Relaxed structures from a DFT study of the reaction SiH3Cl(g) → SiH3* + Cl* (dissociative adsorption; the two halves go to facing atoms of two dimer rows) at whichever two nearby dimer atoms give the lowest path (bare Ge and bare Ge) on clean Ge(001)-2×1

They can include metastable forms and reference structures, such as a clean host or a free molecule. Learned potentials proposed many of the starting structures, and made any amorphous part.

A slab (ClGe112H35Si), relaxed in r2SCAN+rVV10 with the first 64 atoms held:
149
Lattice="16.001 0 0 0 16.001 0 0 0 27.5" pbc="T T F"
H 2 0.829 6
H 6 0.829 6
H 10.001 0.829 6
H 14.001 0.829 6
H 2 3.171 6
H 6 3.171 6
H 10.001 3.171 6
H 14.001 3.171 6
H 2 4.829 6
H 6 4.829 6
H 10.001 4.829 6
H 14.001 4.829 6
H 2 7.171 6
H 6 7.171 6
H 10.001 7.171 6
H 14.001 7.171 6
H 2 8.83 6
H 6 8.83 6
H 10.001 8.83 6
H 14.001 8.83 6
H 2 11.172 6
H 6 11.172 6
H 10.001 11.172 6
H 14.001 11.172 6
H 2 12.83 6
H 6 12.83 6
H 10.001 12.83 6
H 14.001 12.83 6
H 2 15.172 6
H 6 15.172 6
H 10.001 15.172 6
H 14.001 15.172 6
Ge 2 2 7
Ge 6 2 7
Ge 10.001 2 7
Ge 14.001 2 7
Ge 2 6 7
Ge 6 6 7
Ge 10.001 6 7
Ge 14.001 6 7
Ge 2 10.001 7
Ge 6 10.001 7
Ge 10.001 10.001 7
Ge 14.001 10.001 7
Ge 2 14.001 7
Ge 6 14.001 7
Ge 10.001 14.001 7
Ge 14.001 14.001 7
Ge 0 2 8.414
Ge 4 2 8.414
Ge 8.001 2 8.414
Ge 12.001 2 8.414
Ge 0 6 8.414
Ge 4 6 8.414
Ge 8.001 6 8.414
Ge 12.001 6 8.414
Ge 0 10.001 8.414
Ge 4 10.001 8.414
Ge 8.001 10.001 8.414
Ge 12.001 10.001 8.414
Ge 0 14.001 8.414
Ge 4 14.001 8.414
Ge 8.001 14.001 8.414
Ge 12.001 14.001 8.414
Ge 4.049 0.003 9.816
Ge 7.98 0.001 9.818
Ge 15.982 0.001 9.822
Ge 4.018 4.001 9.831
Ge 7.945 4.001 9.831
Ge 12.012 3.996 9.829
Ge 15.938 4.001 9.824
Ge 4.054 7.998 9.82
Ge 7.98 7.999 9.821
Ge 12.052 8.005 9.833
Ge 15.981 8 9.825
Ge 4.013 12.001 9.822
Ge 7.96 12 9.823
Ge 12.04 12.002 9.813
Ge 15.943 12.001 9.824
Ge 12.057 15.997 9.828
Ge 2.025 0.004 11.143
Ge 10.013 0.001 11.148
Ge 1.968 4.004 11.146
Ge 2.028 7.997 11.145
Ge 1.972 11.997 11.149
Ge 10.005 11.98 11.132
Ge 9.974 4.006 11.162
Ge 10.008 7.983 11.156
Ge 6.018 0.023 11.31
Ge 14.029 0.002 11.332
Ge 5.979 4.017 11.34
Ge 13.972 4.007 11.329
Ge 6.02 7.979 11.318
Ge 14.027 8 11.332
Ge 5.985 11.995 11.311
Ge 13.983 11.996 11.336
Ge 2.001 2.001 12.534
Ge 2.002 6.001 12.541
Ge 2.002 9.996 12.538
Ge 10.065 10 12.525
Ge 2.004 14.004 12.528
Ge 10.084 13.978 12.507
Ge 10.016 1.993 12.551
Ge 9.982 5.991 12.557
Ge 5.955 14.012 12.74
Ge 5.996 2.009 12.792
Ge 14.008 2.006 12.787
Ge 6.021 6.006 12.822
Ge 13.985 6.001 12.796
Ge 5.97 9.992 12.756
Ge 13.992 9.994 12.796
Ge 14.012 14.006 12.79
Ge 8.075 9.896 14.049
Ge 8.059 14.067 14.045
Ge 3.91 1.882 14.13
Ge 11.93 1.903 14.142
Ge 0.089 2.134 14.131
Ge 8.078 2.189 14.143
Ge 0.079 5.874 14.126
Ge 8.124 5.928 14.143
Ge 3.919 6.14 14.136
Ge 11.908 6.174 14.142
Ge 3.913 9.861 14.137
Ge 11.91 9.856 14.133
Ge 0.083 10.125 14.124
Ge 0.096 13.874 14.125
Ge 3.906 14.139 14.133
Ge 11.928 14.114 14.125
Ge 0.99 0.005 14.917
Ge 9.097 0.113 14.916
Ge 3.011 4.014 14.919
Ge 11.011 4.039 14.91
Ge 0.986 7.999 14.919
Ge 3.023 11.998 14.91
Ge 8.959 11.986 14.875
Ge 8.925 7.951 15.329
Ge 11.426 11.992 15.281
Ge 3.384 0.012 15.748
Ge 11.463 0 15.737
Ge 0.62 4.006 15.743
Ge 8.627 4.046 15.739
Ge 0.632 11.998 15.734
Ge 3.38 7.998 15.763
Ge 11.456 8.022 15.813
Cl 7.859 8.074 17.26
Si 11.73 11.93 17.644
H 13.16 11.648 17.927
H 10.883 10.858 18.222
H 11.355 13.238 18.237

A slab (ClGe112H35Si), relaxed in r2SCAN+rVV10 with the first 64 atoms held:
149
Lattice="16.001 0 0 0 16.001 0 0 0 27.5" pbc="T T F"
H 2 0.829 6
H 6 0.829 6
H 10.001 0.829 6
H 14.001 0.829 6
H 2 3.171 6
H 6 3.171 6
H 10.001 3.171 6
H 14.001 3.171 6
H 2 4.829 6
H 6 4.829 6
H 10.001 4.829 6
H 14.001 4.829 6
H 2 7.171 6
H 6 7.171 6
H 10.001 7.171 6
H 14.001 7.171 6
H 2 8.83 6
H 6 8.83 6
H 10.001 8.83 6
H 14.001 8.83 6
H 2 11.172 6
H 6 11.172 6
H 10.001 11.172 6
H 14.001 11.172 6
H 2 12.83 6
H 6 12.83 6
H 10.001 12.83 6
H 14.001 12.83 6
H 2 15.172 6
H 6 15.172 6
H 10.001 15.172 6
H 14.001 15.172 6
Ge 2 2 7
Ge 6 2 7
Ge 10.001 2 7
Ge 14.001 2 7
Ge 2 6 7
Ge 6 6 7
Ge 10.001 6 7
Ge 14.001 6 7
Ge 2 10.001 7
Ge 6 10.001 7
Ge 10.001 10.001 7
Ge 14.001 10.001 7
Ge 2 14.001 7
Ge 6 14.001 7
Ge 10.001 14.001 7
Ge 14.001 14.001 7
Ge 0 2 8.414
Ge 4 2 8.414
Ge 8.001 2 8.414
Ge 12.001 2 8.414
Ge 0 6 8.414
Ge 4 6 8.414
Ge 8.001 6 8.414
Ge 12.001 6 8.414
Ge 0 10.001 8.414
Ge 4 10.001 8.414
Ge 8.001 10.001 8.414
Ge 12.001 10.001 8.414
Ge 0 14.001 8.414
Ge 4 14.001 8.414
Ge 8.001 14.001 8.414
Ge 12.001 14.001 8.414
Ge 4.065 0 9.824
Ge 7.991 0 9.828
Ge 12.062 0 9.826
Ge 15.988 0 9.827
Ge 4.016 4 9.825
Ge 7.939 3.999 9.824
Ge 12.015 3.997 9.82
Ge 15.944 3.999 9.821
Ge 4.064 8 9.827
Ge 7.98 8.001 9.823
Ge 12.05 8 9.823
Ge 15.991 8.001 9.825
Ge 4.016 12.001 9.825
Ge 7.939 12.003 9.824
Ge 12.016 12.004 9.82
Ge 15.944 12.003 9.821
Ge 2.034 0.001 11.146
Ge 1.971 4.002 11.146
Ge 9.975 3.997 11.14
Ge 2.033 8.001 11.149
Ge 10.019 8 11.147
Ge 1.971 11.999 11.146
Ge 9.975 12.001 11.138
Ge 10.036 -0.001 11.157
Ge 6.031 0 11.332
Ge 14.028 0.001 11.332
Ge 5.971 4.003 11.331
Ge 13.975 3.993 11.319
Ge 6.029 8.001 11.338
Ge 14.023 8.002 11.317
Ge 5.971 11.999 11.331
Ge 13.974 12.01 11.319
Ge 2 2.001 12.536
Ge 9.995 2.004 12.543
Ge 2 6 12.538
Ge 9.96 5.989 12.513
Ge 2 10.001 12.54
Ge 9.959 10.01 12.513
Ge 2 14 12.534
Ge 9.995 13.992 12.54
Ge 5.998 2.001 12.79
Ge 14.001 2.002 12.793
Ge 6.008 5.996 12.801
Ge 14.021 5.997 12.769
Ge 6.007 10.006 12.799
Ge 14.02 10.006 12.768
Ge 5.999 14 12.792
Ge 14.001 14.001 12.795
Ge 3.913 1.874 14.131
Ge 11.914 1.868 14.137
Ge 0.087 2.13 14.131
Ge 8.08 2.134 14.138
Ge 0.088 5.87 14.134
Ge 8.107 5.874 14.118
Ge 11.909 6.027 14.055
Ge 3.915 6.132 14.131
Ge 3.917 9.872 14.132
Ge 11.907 9.979 14.054
Ge 0.086 10.13 14.135
Ge 8.106 10.128 14.118
Ge 0.089 13.87 14.13
Ge 8.083 13.867 14.136
Ge 3.911 14.13 14.13
Ge 11.913 14.139 14.136
Ge 0.986 0 14.915
Ge 8.981 0.001 14.913
Ge 3.014 4.004 14.919
Ge 10.961 3.961 14.944
Ge 0.985 8 14.919
Ge 3.015 12 14.919
Ge 10.962 12.046 14.945
Ge 8.702 8.001 15.216
Ge 11.204 8.003 15.334
Ge 3.376 0.001 15.742
Ge 11.372 0.003 15.745
Ge 0.621 3.998 15.748
Ge 3.378 8.002 15.75
Ge 0.621 12.002 15.748
Ge 8.575 4.013 15.758
Ge 8.574 11.99 15.759
Cl 8.059 8 17.321
H 13.573 8.022 17.426
Si 12.09 8.012 17.534
H 11.661 6.793 18.264
H 11.643 9.229 18.255
